Relaxed point defects in GeN2 (Pa-3)

Each is one defect in a periodic cell, named by the atoms that it adds and removes. Nearby atoms may have rearranged, and its site needn't be the most stable one. Unless it was free, the lattice is the bulk crystal's, which may come from another functional.

Ti in place of one Ge atom (Ge35N72Ti), loosely relaxed in r2SCAN:
108
Lattice="0 -4.6783 -9.3565 -9.3565 0 4.6783 -4.6783 9.3565 0" pbc="T T T"
Ti -4.677 4.675 -9.355
N -2.756 -2.76 -7.436
N -4.254 -0.425 -7.437
N -4.253 4.25 -7.398
Ge -4.677 -2.341 -7.018
Ge -2.337 -0.002 -7.018
Ge -4.673 2.327 -7.008
Ge -7.024 4.674 -7.011
N -5.092 -4.261 -6.601
N -6.595 -1.919 -6.604
N -1.922 -1.922 -6.597
N -5.094 0.412 -6.6
N -6.595 2.754 -6.598
N -5.095 5.092 -6.577
N -7.396 -4.254 -5.107
N -8.939 -1.901 -5.1
N -4.256 -1.921 -5.098
N -7.432 0.42 -5.1
N -2.758 0.419 -5.1
N -8.929 2.757 -5.101
N -4.256 2.752 -5.093
N -7.432 5.095 -5.095
Ge -7.009 -2.333 -4.682
Ge -2.338 -2.34 -4.679
Ge -9.353 0.004 -4.679
Ge -4.676 -0.003 -4.679
Ge -11.683 2.329 -4.68
Ge -7.013 2.335 -4.678
Ge -9.348 4.678 -4.679
Ge -4.674 4.675 -4.672
N -5.092 -2.757 -4.258
N -9.781 -2.722 -4.257
N -11.276 -0.42 -4.26
N -6.595 -0.42 -4.26
N -1.92 -0.422 -4.264
N -9.768 1.921 -4.262
N -5.095 1.916 -4.257
N -11.252 4.258 -4.263
N -6.595 4.254 -4.256
N -5.097 6.598 -4.259
N -7.434 -2.761 -2.76
N -8.934 -0.418 -2.757
N -4.26 -0.42 -2.759
N -12.108 1.918 -2.759
N -7.433 1.918 -2.76
N -2.759 1.921 -2.761
N -8.93 4.257 -2.758
N -4.258 4.256 -2.757
N -7.432 6.597 -2.758
Ge -9.356 -2.334 -2.333
Ge -7.016 -0.001 -2.342
Ge -2.345 -0.001 -2.347
Ge -9.352 2.337 -2.341
Ge -4.678 2.337 -2.341
Ge -11.686 4.674 -2.333
Ge -7.015 4.675 -2.339
Ge -9.353 7.016 -2.341
Ge -4.673 7.008 -2.348
N -6.597 -1.923 -1.923
N -9.773 0.419 -1.922
N -5.1 0.418 -1.923
N -11.27 2.752 -1.92
N -6.596 2.756 -1.92
N -1.922 2.756 -1.922
N -9.771 5.095 -1.922
N -5.097 5.093 -1.922
N -6.595 7.434 -1.92
N -8.935 -1.924 -0.421
N -7.435 0.42 -0.425
N -2.778 0.417 -0.418
N -8.935 2.758 -0.424
N -4.262 2.754 -0.42
N -12.11 5.098 -0.416
N -7.435 5.094 -0.42
N -2.756 5.095 -0.421
N -8.939 7.431 -0.423
N -4.248 7.397 -0.425
Ge -9.355 0 -0.008
Ge -4.683 -0.004 -0.002
Ge -11.693 2.338 -0.001
Ge -7.017 2.338 -0.003
Ge -2.347 2.345 0
Ge -9.354 4.677 -0.002
Ge -4.678 4.67 -0.001
Ge -11.693 7.015 -0.002
Ge -7.023 7.008 0.001
N -6.598 -0.422 0.413
N -9.774 1.922 0.413
N -5.1 1.918 0.419
N -11.271 4.257 0.42
N -6.598 4.253 0.419
N -9.776 6.595 0.417
N -5.092 6.576 0.418
N -6.635 8.931 0.425
N -8.935 -0.417 1.898
N -7.434 1.921 1.917
N -8.935 4.262 1.918
N -12.108 6.596 1.916
N -7.434 6.594 1.923
N -8.936 8.935 1.92
Ge -7.005 0 2.329
Ge -9.356 2.347 2.328
Ge -11.693 4.677 2.337
Ge -7.015 4.677 2.338
Ge -9.353 7.016 2.336
N -9.778 0.425 2.719
N -9.774 5.099 2.756
N -11.273 7.435 2.755

Ti in place of one Ge atom (Ge35N72Ti, charge -2, atomic moments summing to 1.7 μB), loosely relaxed in r2SCAN:
108
Lattice="0 -4.6783 -9.3565 -9.3565 0 4.6783 -4.6783 9.3565 0" pbc="T T T"
N -2.759 -2.764 -7.428
N -4.254 -0.429 -7.432
N -4.224 4.225 -7.358
Ge -4.677 -2.347 -7.016
Ge -2.336 -0.004 -7.026
Ge -4.664 2.354 -7.023
Ge -7.005 4.664 -7.038
N -5.094 -4.263 -6.603
N -6.596 -1.911 -6.607
N -1.926 -1.922 -6.59
N -5.092 0.415 -6.601
N -6.593 2.747 -6.596
N -5.091 5.082 -6.557
N -7.363 -4.231 -5.122
N -8.945 -1.884 -5.094
N -4.253 -1.921 -5.094
N -7.424 0.424 -5.099
N -2.759 0.417 -5.106
N -8.925 2.75 -5.101
N -4.254 2.748 -5.084
N -7.434 5.093 -5.098
Ge -7.02 -2.358 -4.687
Ge -2.332 -2.34 -4.679
Ge -9.351 0.002 -4.681
Ge -4.676 -0.003 -4.681
Ge -11.711 2.345 -4.691
Ge -7.009 2.335 -4.681
Ge -9.349 4.675 -4.679
Ge -4.677 4.679 -4.673
N -5.085 -2.754 -4.252
N -11.276 -0.421 -4.262
N -6.594 -0.427 -4.263
N -1.923 -0.427 -4.273
N -9.77 1.92 -4.263
N -11.233 4.261 -4.269
N -6.603 4.253 -4.254
N -9.798 -2.682 -4.227
N -5.091 1.914 -4.248
N -5.092 6.604 -4.249
N -7.435 -2.762 -2.761
N -8.925 -0.411 -2.753
N -4.254 -0.42 -2.762
N -12.1 1.914 -2.763
N -7.432 1.919 -2.761
N -2.766 1.926 -2.759
N -8.926 4.261 -2.75
N -4.262 4.253 -2.759
N -7.431 6.598 -2.757
Ge -9.361 -2.348 -2.357
Ge -4.677 -2.34 -2.34
Ge -7.015 -0.002 -2.346
Ge -2.318 0.007 -2.338
Ge -9.353 2.341 -2.345
Ge -4.677 2.334 -2.336
Ge -11.712 4.668 -2.343
Ge -7.014 4.676 -2.336
Ge -4.668 7.023 -2.324
N -6.6 -1.924 -1.924
N -9.769 0.422 -1.921
N -5.103 0.414 -1.93
N -11.263 2.748 -1.92
N -6.598 2.755 -1.919
N -1.93 2.761 -1.917
N -9.775 5.095 -1.919
N -5.105 5.086 -1.927
N -6.596 7.436 -1.919
N -4.232 7.356 -0.454
N -8.938 -1.93 -0.431
N -7.427 0.422 -0.428
N -2.796 0.414 -0.411
N -8.938 2.761 -0.433
N -4.26 2.755 -0.418
N -12.107 5.101 -0.407
N -7.437 5.102 -0.418
N -2.753 5.095 -0.418
N -8.945 7.428 -0.429
Ge -9.353 -0.005 -0.008
Ge -4.681 -0.001 -0.003
Ge -11.694 2.337 0
Ge -7.021 2.339 0.001
Ge -2.319 2.329 0.01
Ge -9.355 4.678 0.001
Ge -4.678 4.672 0
Ge -11.698 7.014 -0.002
Ge -7.011 7.033 0.007
N -6.596 -0.419 0.417
N -9.775 1.928 0.403
N -5.104 1.924 0.42
N -11.271 4.257 0.426
N -6.606 4.251 0.418
N -9.777 6.596 0.414
N -5.085 6.558 0.414
N -6.668 8.905 0.442
N -8.939 -0.408 1.876
N -7.437 1.928 1.915
N -8.938 4.259 1.92
N -12.104 6.597 1.909
N -7.434 6.585 1.927
N -8.936 8.937 1.922
Ge -9.366 2.32 2.343
Ge -11.694 4.678 2.345
Ge -7.015 4.676 2.338
Ge -9.353 7.021 2.336
Ge -7.024 0.01 2.357
N -9.806 0.449 2.677
N -11.271 7.438 2.748
N -9.776 5.103 2.751
Ti -14.033 9.354 4.677

Ti in place of one Ge atom (Ge35N72Ti, charge -1, atomic moments summing to 0.9 μB), relaxed in r2SCAN:
108
Lattice="0 -4.6783 -9.3565 -9.3565 0 4.6783 -4.6783 9.3565 0" pbc="T T T"
N -2.754 -2.761 -7.431
N -4.254 -0.424 -7.434
N -4.224 4.24 -7.378
Ge -4.674 -2.342 -7.017
Ge -2.335 -0.002 -7.023
Ge -4.665 2.345 -7.019
Ge -7.014 4.668 -7.031
N -5.091 -4.261 -6.603
N -6.594 -1.913 -6.605
N -1.921 -1.921 -6.593
N -5.092 0.418 -6.6
N -6.593 2.75 -6.6
N -5.088 5.087 -6.576
N -7.378 -4.242 -5.11
N -8.939 -1.895 -5.095
N -4.251 -1.921 -5.096
N -7.426 0.422 -5.099
N -2.757 0.419 -5.104
N -8.927 2.751 -5.101
N -4.255 2.75 -5.091
N -7.432 5.094 -5.1
Ge -7.011 -2.354 -4.685
Ge -2.333 -2.34 -4.68
Ge -9.35 0.001 -4.682
Ge -4.674 -0.002 -4.681
Ge -11.699 2.339 -4.687
Ge -7.01 2.336 -4.682
Ge -9.348 4.675 -4.678
Ge -4.675 4.678 -4.677
N -5.084 -2.756 -4.255
N -11.274 -0.421 -4.262
N -6.592 -0.425 -4.263
N -1.92 -0.424 -4.27
N -9.769 1.918 -4.263
N -5.093 1.916 -4.254
N -11.236 4.256 -4.264
N -6.597 4.254 -4.258
N -5.091 6.601 -4.255
N -9.789 -2.702 -4.241
N -7.432 -2.758 -2.76
N -8.927 -0.414 -2.756
N -4.256 -0.418 -2.761
N -12.1 1.917 -2.761
N -7.431 1.92 -2.761
N -2.763 1.926 -2.762
N -8.925 4.259 -2.754
N -4.258 4.256 -2.761
N -7.431 6.597 -2.759
Ge -9.357 -2.338 -2.346
Ge -4.674 -2.34 -2.341
Ge -7.013 -0.001 -2.344
Ge -2.331 0.004 -2.345
Ge -9.352 2.34 -2.343
Ge -4.675 2.337 -2.338
Ge -11.695 4.673 -2.338
Ge -7.014 4.678 -2.338
Ge -4.67 7.014 -2.335
N -6.596 -1.92 -1.923
N -9.768 0.421 -1.921
N -5.101 0.418 -1.928
N -11.264 2.751 -1.919
N -6.596 2.757 -1.921
N -1.926 2.76 -1.92
N -9.77 5.095 -1.921
N -5.099 5.09 -1.926
N -6.595 7.436 -1.921
N -8.934 -1.923 -0.426
N -7.43 0.423 -0.424
N -2.789 0.42 -0.417
N -8.934 2.761 -0.428
N -4.259 2.759 -0.419
N -12.107 5.101 -0.412
N -7.435 5.102 -0.419
N -2.752 5.097 -0.419
N -8.941 7.433 -0.428
N -4.237 7.379 -0.441
Ge -9.352 -0.001 -0.004
Ge -4.678 0.002 -0.004
Ge -11.692 2.338 -0.002
Ge -7.017 2.342 0
Ge -2.329 2.338 0.006
Ge -9.352 4.68 -0.001
Ge -4.677 4.676 0.001
Ge -11.693 7.017 -0.002
Ge -7.014 7.03 0.003
N -6.595 -0.417 0.418
N -9.772 1.926 0.41
N -5.1 1.925 0.42
N -11.27 4.258 0.423
N -6.6 4.256 0.417
N -9.774 6.598 0.414
N -5.087 6.571 0.414
N -6.648 8.919 0.428
N -8.937 -0.411 1.894
N -7.433 1.926 1.917
N -8.935 4.259 1.918
N -12.106 6.598 1.911
N -7.433 6.589 1.923
N -8.934 8.937 1.92
Ge -7.012 0.009 2.349
Ge -9.361 2.332 2.337
Ge -11.692 4.679 2.342
Ge -7.013 4.677 2.337
Ge -9.353 7.019 2.335
N -9.802 0.436 2.696
N -11.272 7.438 2.75
N -9.773 5.101 2.752
Ti -14.031 9.355 4.676
